Relaxed structures: Fm-3m VH2(111) on Fm-3m MgO(100)

8 cells of VH2(111) on 7 of MgO(100), with [10-1] along [011]; the film is strained by +1.1% and +0.1% in the plane and −0.4% along its normal. The learned potential PET-MAD placed the film on the substrate, for up to three pairs of terminations. DFT then relaxed up to 6 Å on each side of the interface, with the rest of the substrate held and the rest of the film rigid, and the same atoms of each slab alone.

The interface (64 H, 63 Mg, 63 O and 32 V atoms), relaxed in r2SCAN+rVV10:
222
Lattice="2.9591 0 0 0 20.7135 0 0 0 40.96" pbc="T T F"
Mg 2.956 0 6.745
O 1.477 1.479 6.729
Mg 2.956 2.959 6.745
O 1.477 4.438 6.729
Mg 2.956 5.918 6.745
O 1.477 7.397 6.729
Mg 2.956 8.877 6.745
O 1.477 10.356 6.729
Mg 2.956 11.836 6.745
O 1.477 13.316 6.729
Mg 2.956 14.795 6.745
O 1.477 16.275 6.729
Mg 2.956 17.754 6.745
O 1.477 19.234 6.729
Mg 1.477 1.479 8.833
Mg 1.477 4.439 8.833
Mg 1.477 7.397 8.833
Mg 1.477 10.357 8.833
Mg 1.477 13.316 8.833
Mg 1.477 16.275 8.833
Mg 1.477 19.234 8.833
O 2.956 0 8.852
O 2.956 2.958 8.852
O 2.956 5.918 8.852
O 2.956 8.877 8.852
O 2.956 11.836 8.852
O 2.956 14.795 8.852
O 2.956 17.754 8.852
Mg 2.957 0 10.928
O 1.478 1.479 10.945
Mg 2.957 2.959 10.928
O 1.478 4.438 10.945
Mg 2.957 5.918 10.928
O 1.478 7.397 10.945
Mg 2.957 8.877 10.928
O 1.478 10.356 10.945
Mg 2.957 11.836 10.928
O 1.478 13.315 10.945
Mg 2.957 14.795 10.928
O 1.478 16.274 10.945
Mg 2.957 17.754 10.928
O 1.478 19.233 10.945
O 0 0 13.028
Mg 1.48 1.48 13.028
O 0 2.959 13.028
Mg 1.48 4.439 13.028
O 0 5.918 13.028
Mg 1.48 7.398 13.028
O 0 8.877 13.028
Mg 1.48 10.357 13.028
O 0 11.836 13.028
Mg 1.48 13.316 13.028
O 0 14.795 13.028
Mg 1.48 16.275 13.028
O 0 17.754 13.028
Mg 1.48 19.234 13.028
Mg 0 0 15.12
O 1.48 1.48 15.12
Mg 0 2.959 15.12
O 1.48 4.439 15.12
Mg 0 5.918 15.12
O 1.48 7.398 15.12
Mg 0 8.877 15.12
O 1.48 10.357 15.12
Mg 0 11.836 15.12
O 1.48 13.316 15.12
Mg 0 14.795 15.12
O 1.48 16.275 15.12
Mg 0 17.754 15.12
O 1.48 19.234 15.12
O 0 0 17.212
Mg 1.48 1.48 17.212
O 0 2.959 17.212
Mg 1.48 4.439 17.212
O 0 5.918 17.212
Mg 1.48 7.398 17.212
O 0 8.877 17.212
Mg 1.48 10.357 17.212
O 0 11.836 17.212
Mg 1.48 13.316 17.212
O 0 14.795 17.212
Mg 1.48 16.275 17.212
O 0 17.754 17.212
Mg 1.48 19.234 17.212
Mg 0.002 0.003 19.321
O 1.481 1.478 19.326
Mg 0.001 2.957 19.32
O 1.48 4.431 19.316
Mg 0 5.91 19.316
O 1.479 7.386 19.314
Mg 2.958 8.871 19.312
O 1.479 10.354 19.307
Mg 2.958 11.836 19.311
O 1.479 13.321 19.308
Mg 2.959 14.802 19.314
O 1.48 16.289 19.318
Mg 0.001 17.763 19.318
O 1.481 19.241 19.32
Mg 1.481 1.482 21.439
O 0.002 2.962 21.429
Mg 1.482 4.426 21.425
O 0.001 5.892 21.423
Mg 1.478 7.386 21.417
O 2.957 8.865 21.398
Mg 1.478 10.345 21.404
O 2.958 11.838 21.399
Mg 1.479 13.326 21.406
O 2.958 14.808 21.402
Mg 1.478 16.289 21.423
O 0.002 17.787 21.435
Mg 1.484 19.248 21.43
O 0.003 20.708 21.439
O 1.474 1.485 23.525
Mg 0.006 2.953 23.549
Mg 2.956 5.908 23.522
O 1.474 7.378 23.502
Mg 0.002 8.862 23.501
O 1.477 10.342 23.499
Mg 2.951 11.834 23.474
O 1.484 13.328 23.509
Mg 0.003 14.805 23.502
O 1.47 16.297 23.503
Mg 0 17.767 23.542
Mg 0.007 0.017 23.556
O 1.492 4.418 23.604
O 1.498 19.26 23.641
H 0.166 3.144 25.817
H 1.682 0.532 25.885
H 1.687 5.882 25.897
H 0.181 8.427 25.887
H 0.187 13.44 25.943
H 0.169 18.503 25.856
H 1.702 10.988 25.982
H 1.69 15.99 25.957
V 1.654 4.085 26.529
V 1.651 19.481 26.51
V 0.198 1.413 26.646
V 0.202 6.7 26.708
V 1.671 9.256 26.7
V 1.669 14.309 26.702
V 0.203 16.844 26.719
V 0.218 11.779 26.802
H 1.671 2.342 27.115
H 0.18 4.937 27.125
H 0.178 20.37 27.099
H 1.679 7.543 27.211
H 0.195 10.066 27.243
H 0.193 15.153 27.23
H 1.676 17.779 27.165
H 1.693 12.631 27.261
H 1.671 4.007 28.314
H 1.668 19.54 28.303
H 0.19 1.416 28.38
H 0.196 6.583 28.437
H 1.679 9.169 28.446
H 0.192 16.975 28.447
H 0.197 11.769 28.521
H 1.676 14.376 28.451
V 1.671 2.292 28.949
V 0.19 20.403 28.934
V 0.193 4.855 28.962
V 1.677 7.441 29.017
V 0.198 10.028 29.03
V 1.675 12.658 29.04
V 0.196 15.261 29.018
V 1.671 17.853 28.986
H 1.671 0.561 29.57
H 0.191 3.144 29.569
H 1.674 5.711 29.586
H 0.197 8.305 29.597
H 1.678 10.913 29.603
H 0.195 13.535 29.599
H 1.675 16.133 29.601
H 0.191 18.71 29.578
H 1.674 2.275 30.816
H 0.195 4.864 30.816
H 1.674 7.453 30.816
H 0.195 10.043 30.816
H 1.674 12.632 30.816
H 0.195 15.221 30.816
H 1.674 17.81 30.816
H 0.195 20.399 30.816
V 1.674 0.555 31.397
V 0.195 3.144 31.397
V 1.674 5.734 31.397
V 0.195 8.323 31.397
V 1.674 10.912 31.397
V 0.195 13.501 31.397
V 1.674 16.09 31.397
V 0.195 18.68 31.397
H 0.196 1.423 31.996
H 1.675 4.012 31.996
H 0.196 6.602 31.996
H 1.675 9.191 31.996
H 0.196 11.78 31.996
H 1.675 14.369 31.996
H 0.196 16.958 31.996
H 1.675 19.547 31.996
H 1.676 0.548 33.224
H 0.197 3.137 33.224
H 1.676 5.726 33.224
H 0.197 8.315 33.224
H 1.676 10.905 33.224
H 0.197 13.494 33.224
H 1.676 16.083 33.224
H 0.197 18.672 33.224
V 0.198 1.418 33.736
V 1.678 4.008 33.736
V 0.198 6.597 33.736
V 1.678 9.186 33.736
V 0.198 11.775 33.736
V 1.678 14.364 33.736
V 0.198 16.954 33.736
V 1.678 19.543 33.736
H 1.679 2.282 34.496
H 0.2 4.872 34.496
H 1.679 7.461 34.496
H 0.2 10.05 34.496
H 1.679 12.639 34.496
H 0.2 15.228 34.496
H 1.679 17.817 34.496
H 0.2 20.407 34.496

The strained slab of Fm-3m VH2(111) alone (64 H and 32 V atoms), relaxed in r2SCAN+rVV10:
96
Lattice="2.9591 0 0 0 20.7135 0 0 0 21.6" pbc="T T F"
H 1.637 0.575 6.458
H 0.157 3.164 6.458
H 1.637 5.754 6.458
H 0.157 8.343 6.458
H 1.636 10.932 6.458
H 0.157 13.521 6.458
H 1.637 16.11 6.458
H 0.157 18.7 6.458
V 0.157 1.443 7.269
V 1.636 4.032 7.269
V 0.157 6.621 7.269
V 1.637 9.21 7.269
V 0.157 11.799 7.269
V 1.637 14.388 7.268
V 0.157 16.977 7.268
V 1.637 19.567 7.268
H 1.636 2.313 7.779
H 0.157 4.902 7.779
H 1.636 7.491 7.779
H 0.157 10.081 7.779
H 1.636 12.67 7.779
H 0.157 15.259 7.779
H 1.636 17.848 7.779
H 0.157 20.437 7.779
H 0.157 1.436 9.012
H 1.636 4.025 9.012
H 0.157 6.614 9.012
H 1.636 9.203 9.012
H 0.157 11.792 9.012
H 1.636 14.382 9.012
H 0.157 16.971 9.012
H 1.636 19.56 9.012
V 1.636 2.305 9.599
V 0.157 4.895 9.599
V 1.636 7.484 9.599
V 0.157 10.073 9.599
V 1.636 12.662 9.599
V 0.157 15.251 9.599
V 1.636 17.841 9.599
V 0.157 20.43 9.599
H 1.636 0.584 10.188
H 0.157 3.174 10.188
H 1.636 5.763 10.188
H 0.157 8.352 10.188
H 1.636 10.941 10.188
H 0.157 13.53 10.188
H 1.636 16.119 10.188
H 0.157 18.709 10.188
H 1.636 2.296 11.415
H 0.157 4.885 11.415
H 1.636 7.474 11.415
H 0.157 10.063 11.415
H 1.636 12.652 11.415
H 0.157 15.242 11.415
H 1.636 17.831 11.415
H 0.157 20.42 11.415
V 1.636 0.576 11.995
V 0.157 3.165 11.995
V 1.636 5.754 11.995
V 0.157 8.344 11.995
V 1.636 10.933 11.995
V 0.157 13.522 11.995
V 1.636 16.111 11.995
V 0.157 18.7 11.995
H 0.158 1.444 12.595
H 1.637 4.033 12.595
H 0.158 6.622 12.595
H 1.637 9.211 12.595
H 0.158 11.801 12.595
H 1.637 14.39 12.595
H 0.158 16.979 12.595
H 1.637 19.568 12.595
H 1.638 0.569 13.822
H 0.159 3.158 13.822
H 1.638 5.747 13.822
H 0.159 8.336 13.822
H 1.638 10.925 13.822
H 0.159 13.514 13.822
H 1.638 16.104 13.822
H 0.159 18.693 13.822
V 0.16 1.439 14.334
V 1.64 4.028 14.334
V 0.16 6.617 14.334
V 1.64 9.207 14.334
V 0.16 11.796 14.334
V 1.64 14.385 14.334
V 0.16 16.974 14.334
V 1.64 19.563 14.334
H 1.641 2.303 15.095
H 0.162 4.892 15.095
H 1.641 7.481 15.095
H 0.162 10.071 15.095
H 1.641 12.66 15.095
H 0.162 15.249 15.095
H 1.641 17.838 15.095
H 0.162 20.427 15.095
